Relaxed surfaces of MoSiGe (P4/nmm)

Miller indices refer to the conventional cell with roughly a = 3.2 Å, c = 8.0 Å. A slab's termination, or an adsorbate's site, needn't be the most stable one. Unless it was free, the lattice is the bulk crystal's, which may come from another functional.

A (001) slab (4 Ge, 4 Mo and 4 Si atoms), relaxed in RPBE:
12
Lattice="3.2912 0 0 0 3.2912 0 0 0 29.3359" pbc="T T F"
Ge 0.823 0.823 7.275
Mo 2.468 2.468 8.677
Si 0.823 0.823 9.919
Si 2.468 2.468 11.231
Mo 0.823 0.823 12.542
Ge 2.468 2.468 13.894
Ge 0.823 0.823 15.442
Mo 2.468 2.468 16.794
Si 0.823 0.823 18.104
Si 2.468 2.468 19.416
Mo 0.823 0.823 20.659
Ge 2.468 2.468 22.061

A (001) slab with H added as an adsorbate (16 Ge, 1 H, 16 Mo and 16 Si atoms), relaxed in RPBE with the first 24 atoms held:
49
Lattice="6.5824 0 0 0 6.5824 0 0 0 29.3359" pbc="T T F"
Ge 0.823 0.823 6.025
Ge 4.114 0.823 6.025
Ge 0.823 4.114 6.025
Ge 4.114 4.114 6.025
Mo 2.468 2.468 7.427
Mo 5.76 2.468 7.427
Mo 2.468 5.76 7.427
Mo 5.76 5.76 7.427
Si 0.823 0.823 8.669
Si 4.114 0.823 8.669
Si 0.823 4.114 8.669
Si 4.114 4.114 8.669
Si 2.468 2.468 9.981
Si 5.76 2.468 9.981
Si 2.468 5.76 9.981
Si 5.76 5.76 9.981
Mo 0.823 0.823 11.292
Mo 4.114 0.823 11.292
Mo 0.823 4.114 11.292
Mo 4.114 4.114 11.292
Ge 2.468 2.468 12.644
Ge 5.76 2.468 12.644
Ge 2.468 5.76 12.644
Ge 5.76 5.76 12.644
Ge 0.823 0.823 14.189
Ge 4.114 0.823 14.189
Ge 0.823 4.114 14.189
Ge 4.114 4.114 14.189
Mo 2.468 2.468 15.526
Mo 5.76 2.468 15.542
Mo 2.468 5.76 15.542
Mo 5.76 5.76 15.547
Si 0.826 0.826 16.849
Si 4.111 0.826 16.849
Si 0.826 4.111 16.849
Si 4.111 4.111 16.849
Si 2.468 2.468 18.127
Si 5.76 5.76 18.148
Si 5.76 2.468 18.191
Si 2.468 5.76 18.191
Mo 0.835 0.835 19.41
Mo 4.102 0.835 19.41
Mo 0.835 4.102 19.41
Mo 4.102 4.102 19.41
Ge 5.76 5.76 20.73
Ge 2.468 2.468 20.829
Ge 5.76 2.468 20.893
Ge 2.468 5.76 20.893
H 2.468 2.468 22.397

A (001) slab with H added as an adsorbate (16 Ge, 1 H, 16 Mo and 16 Si atoms), relaxed in RPBE with the first 24 atoms held:
49
Lattice="6.5824 0 0 0 6.5824 0 0 0 29.3359" pbc="T T F"
Ge 0.823 0.823 6.025
Ge 4.114 0.823 6.025
Ge 0.823 4.114 6.025
Ge 4.114 4.114 6.025
Mo 2.468 2.468 7.427
Mo 5.76 2.468 7.427
Mo 2.468 5.76 7.427
Mo 5.76 5.76 7.427
Si 0.823 0.823 8.669
Si 4.114 0.823 8.669
Si 0.823 4.114 8.669
Si 4.114 4.114 8.669
Si 2.468 2.468 9.981
Si 5.76 2.468 9.981
Si 2.468 5.76 9.981
Si 5.76 5.76 9.981
Mo 0.823 0.823 11.292
Mo 4.114 0.823 11.292
Mo 0.823 4.114 11.292
Mo 4.114 4.114 11.292
Ge 2.468 2.468 12.644
Ge 5.76 2.468 12.644
Ge 2.468 5.76 12.644
Ge 5.76 5.76 12.644
Ge 0.823 0.823 14.186
Ge 4.114 0.823 14.193
Ge 0.823 4.114 14.193
Ge 4.114 4.114 14.191
Mo 2.467 2.467 15.539
Mo 5.761 2.467 15.539
Mo 2.467 5.761 15.539
Mo 5.761 5.761 15.539
Si 0.823 0.823 16.835
Si 4.114 0.823 16.861
Si 0.823 4.114 16.861
Si 4.114 4.114 16.854
Si 2.464 2.464 18.176
Si 5.765 2.464 18.176
Si 2.464 5.765 18.176
Si 5.765 5.765 18.176
Mo 0.823 0.823 19.435
Mo 4.114 4.114 19.351
Mo 4.114 0.823 19.454
Mo 0.823 4.114 19.454
Ge 2.473 2.473 20.837
Ge 5.755 2.473 20.837
Ge 2.473 5.755 20.837
Ge 5.755 5.755 20.837
H 0.823 0.823 21.219

A (001) slab with S added as an adsorbate (16 Ge, 16 Mo, 1 S and 16 Si atoms), relaxed in RPBE with the first 24 atoms held:
49
Lattice="6.5824 0 0 0 6.5824 0 0 0 29.3359" pbc="T T F"
Ge 0.823 0.823 6.025
Ge 4.114 0.823 6.025
Ge 0.823 4.114 6.025
Ge 4.114 4.114 6.025
Mo 2.468 2.468 7.427
Mo 5.76 2.468 7.427
Mo 2.468 5.76 7.427
Mo 5.76 5.76 7.427
Si 0.823 0.823 8.669
Si 4.114 0.823 8.669
Si 0.823 4.114 8.669
Si 4.114 4.114 8.669
Si 2.468 2.468 9.981
Si 5.76 2.468 9.981
Si 2.468 5.76 9.981
Si 5.76 5.76 9.981
Mo 0.823 0.823 11.292
Mo 4.114 0.823 11.292
Mo 0.823 4.114 11.292
Mo 4.114 4.114 11.292
Ge 2.468 2.468 12.644
Ge 5.76 2.468 12.644
Ge 2.468 5.76 12.644
Ge 5.76 5.76 12.644
Ge 0.823 0.823 14.179
Ge 4.114 0.823 14.19
Ge 0.823 4.114 14.19
Ge 4.114 4.114 14.187
Mo 2.466 2.466 15.536
Mo 5.762 2.466 15.536
Mo 2.466 5.762 15.536
Mo 5.762 5.762 15.536
Si 0.823 0.823 16.837
Si 4.114 0.823 16.857
Si 0.823 4.114 16.857
Si 4.114 4.114 16.852
Si 2.476 2.476 18.166
Si 5.75 2.478 18.167
Si 5.749 5.749 18.166
Si 2.478 5.75 18.167
Mo 4.112 4.112 19.335
Mo 0.823 0.823 19.4
Mo 4.115 0.824 19.489
Mo 0.824 4.115 19.489
Ge 5.79 2.439 20.849
Ge 2.439 5.79 20.849
Ge 5.785 5.785 20.844
Ge 2.435 2.435 20.852
S 0.819 0.819 22.015
